Relaxed structures from a DFT study of Se on Al's site in Al (Fm-3m)

They can include metastable forms and reference structures, such as a clean host or a free molecule. Learned potentials proposed many of the starting structures, and made any amorphous part.

A periodic cell (Al215Se), relaxed in r2SCAN:
216
Lattice="0 11.9864 11.9864 11.9864 0 11.9864 11.9864 11.9864 0" pbc="T T T"
Se 0 0 0
Al 2.033 2.033 0
Al 4.002 4.002 0
Al 5.993 5.993 0
Al 7.985 7.985 0
Al 9.953 9.953 0
Al 2.033 0 2.033
Al 0 2.033 2.033
Al 4.006 2.006 2.006
Al 2.006 4.006 2.006
Al 9.98 7.98 2.006
Al 7.98 9.98 2.006
Al 11.986 9.953 2.033
Al 9.953 11.986 2.033
Al 4.002 0 4.002
Al 2.006 2.006 4.006
Al 0 4.002 4.002
Al 4.001 4.001 4.001
Al 5.993 5.993 3.995
Al 7.986 7.986 4.001
Al 11.986 7.985 4.002
Al 9.98 9.98 4.006
Al 7.985 11.986 4.002
Al 11.986 11.986 3.977
Al 5.993 0 5.993
Al 5.993 3.995 5.993
Al 0 5.993 5.993
Al 3.995 5.993 5.993
Al 7.991 5.993 5.993
Al 11.986 5.993 5.993
Al 5.993 7.991 5.993
Al 9.989 7.99 5.997
Al 13.984 7.99 5.997
Al 7.99 9.989 5.997
Al 11.986 9.99 5.991
Al 15.983 9.989 5.997
Al 5.993 11.986 5.993
Al 9.99 11.986 5.991
Al 13.983 11.986 5.991
Al 7.99 13.984 5.997
Al 11.986 13.983 5.991
Al 15.983 13.984 5.997
Al 9.989 15.983 5.997
Al 13.984 15.983 5.997
Al 7.985 0 7.985
Al 9.98 2.006 7.98
Al 7.986 4.001 7.986
Al 11.986 4.002 7.985
Al 5.993 5.993 7.991
Al 9.989 5.997 7.99
Al 13.984 5.997 7.99
Al 0 7.985 7.985
Al 4.001 7.986 7.986
Al 7.992 7.992 7.992
Al 11.986 7.993 7.993
Al 15.981 7.992 7.992
Al 2.006 9.98 7.98
Al 5.997 9.989 7.99
Al 9.99 9.99 7.993
Al 13.983 9.99 7.993
Al 17.976 9.989 7.99
Al 4.002 11.986 7.985
Al 7.993 11.986 7.993
Al 11.986 11.986 7.988
Al 15.98 11.986 7.993
Al 5.997 13.984 7.99
Al 9.99 13.983 7.993
Al 13.983 13.983 7.993
Al 17.976 13.984 7.99
Al 7.992 15.981 7.992
Al 11.986 15.98 7.993
Al 15.981 15.981 7.992
Al 9.989 17.976 7.99
Al 13.984 17.976 7.99
Al 9.953 0 9.953
Al 7.98 2.006 9.98
Al 11.986 2.033 9.953
Al 9.98 4.006 9.98
Al 7.99 5.997 9.989
Al 11.986 5.991 9.99
Al 15.983 5.997 9.989
Al 2.006 7.98 9.98
Al 5.997 7.99 9.989
Al 9.99 7.993 9.99
Al 13.983 7.993 9.99
Al 17.976 7.99 9.989
Al 0 9.953 9.953
Al 4.006 9.98 9.98
Al 7.993 9.99 9.99
Al 11.986 9.989 9.989
Al 15.98 9.99 9.99
Al 2.033 11.986 9.953
Al 5.991 11.986 9.99
Al 9.989 11.986 9.989
Al 13.984 11.986 9.989
Al 17.982 11.986 9.99
Al 7.993 13.983 9.99
Al 11.986 13.984 9.989
Al 15.98 13.983 9.99
Al 5.997 15.983 9.989
Al 9.99 15.98 9.99
Al 13.983 15.98 9.99
Al 17.976 15.983 9.989
Al 7.99 17.976 9.989
Al 11.986 17.982 9.99
Al 15.983 17.976 9.989
Al 9.953 2.033 11.986
Al 7.985 4.002 11.986
Al 11.986 3.977 11.986
Al 5.993 5.993 11.986
Al 9.99 5.991 11.986
Al 13.983 5.991 11.986
Al 4.002 7.985 11.986
Al 7.993 7.993 11.986
Al 11.986 7.988 11.986
Al 15.98 7.993 11.986
Al 2.033 9.953 11.986
Al 5.991 9.99 11.986
Al 9.989 9.989 11.986
Al 13.984 9.989 11.986
Al 17.982 9.99 11.986
Al 3.977 11.986 11.986
Al 7.988 11.986 11.986
Al 11.986 11.986 11.986
Al 15.985 11.986 11.986
Al 19.995 11.986 11.986
Al 5.991 13.983 11.986
Al 9.989 13.984 11.986
Al 13.984 13.984 11.986
Al 17.982 13.983 11.986
Al 7.993 15.98 11.986
Al 11.986 15.985 11.986
Al 15.98 15.98 11.986
Al 9.99 17.982 11.986
Al 13.983 17.982 11.986
Al 11.986 19.995 11.986
Al 7.99 5.997 13.984
Al 11.986 5.991 13.983
Al 15.983 5.997 13.984
Al 5.997 7.99 13.984
Al 9.99 7.993 13.983
Al 13.983 7.993 13.983
Al 17.976 7.99 13.984
Al 7.993 9.99 13.983
Al 11.986 9.989 13.984
Al 15.98 9.99 13.983
Al 5.991 11.986 13.983
Al 9.989 11.986 13.984
Al 13.984 11.986 13.984
Al 17.982 11.986 13.983
Al 7.993 13.983 13.983
Al 11.986 13.984 13.984
Al 15.98 13.983 13.983
Al 19.967 13.993 13.993
Al 5.997 15.983 13.984
Al 9.99 15.98 13.983
Al 13.983 15.98 13.983
Al 17.976 15.983 13.984
Al 21.967 15.993 13.993
Al 7.99 17.976 13.984
Al 11.986 17.982 13.983
Al 15.983 17.976 13.984
Al 13.993 19.967 13.993
Al 15.993 21.967 13.993
Al 9.989 5.997 15.983
Al 13.984 5.997 15.983
Al 7.992 7.992 15.981
Al 11.986 7.993 15.98
Al 15.981 7.992 15.981
Al 5.997 9.989 15.983
Al 9.99 9.99 15.98
Al 13.983 9.99 15.98
Al 17.976 9.989 15.983
Al 7.993 11.986 15.98
Al 11.986 11.986 15.985
Al 15.98 11.986 15.98
Al 5.997 13.984 15.983
Al 9.99 13.983 15.98
Al 13.983 13.983 15.98
Al 17.976 13.984 15.983
Al 21.967 13.993 15.993
Al 7.992 15.981 15.981
Al 11.986 15.98 15.98
Al 15.981 15.981 15.981
Al 19.972 15.987 15.987
Al 9.989 17.976 15.983
Al 13.984 17.976 15.983
Al 17.98 17.98 15.981
Al 15.987 19.972 15.987
Al 13.993 21.967 15.993
Al 9.989 7.99 17.976
Al 13.984 7.99 17.976
Al 7.99 9.989 17.976
Al 11.986 9.99 17.982
Al 15.983 9.989 17.976
Al 9.99 11.986 17.982
Al 13.983 11.986 17.982
Al 7.99 13.984 17.976
Al 11.986 13.983 17.982
Al 15.983 13.984 17.976
Al 9.989 15.983 17.976
Al 13.984 15.983 17.976
Al 17.98 15.981 17.98
Al 15.981 17.98 17.98
Al 19.978 17.98 17.98
Al 17.98 19.978 17.98
Al 11.986 11.986 19.995
Al 13.993 13.993 19.967
Al 15.987 15.987 19.972
Al 17.98 17.98 19.978
Al 19.972 19.972 19.972
Al 21.967 21.967 19.967
Al 15.993 13.993 21.967
Al 13.993 15.993 21.967
Al 21.967 19.967 21.967
Al 19.967 21.967 21.967
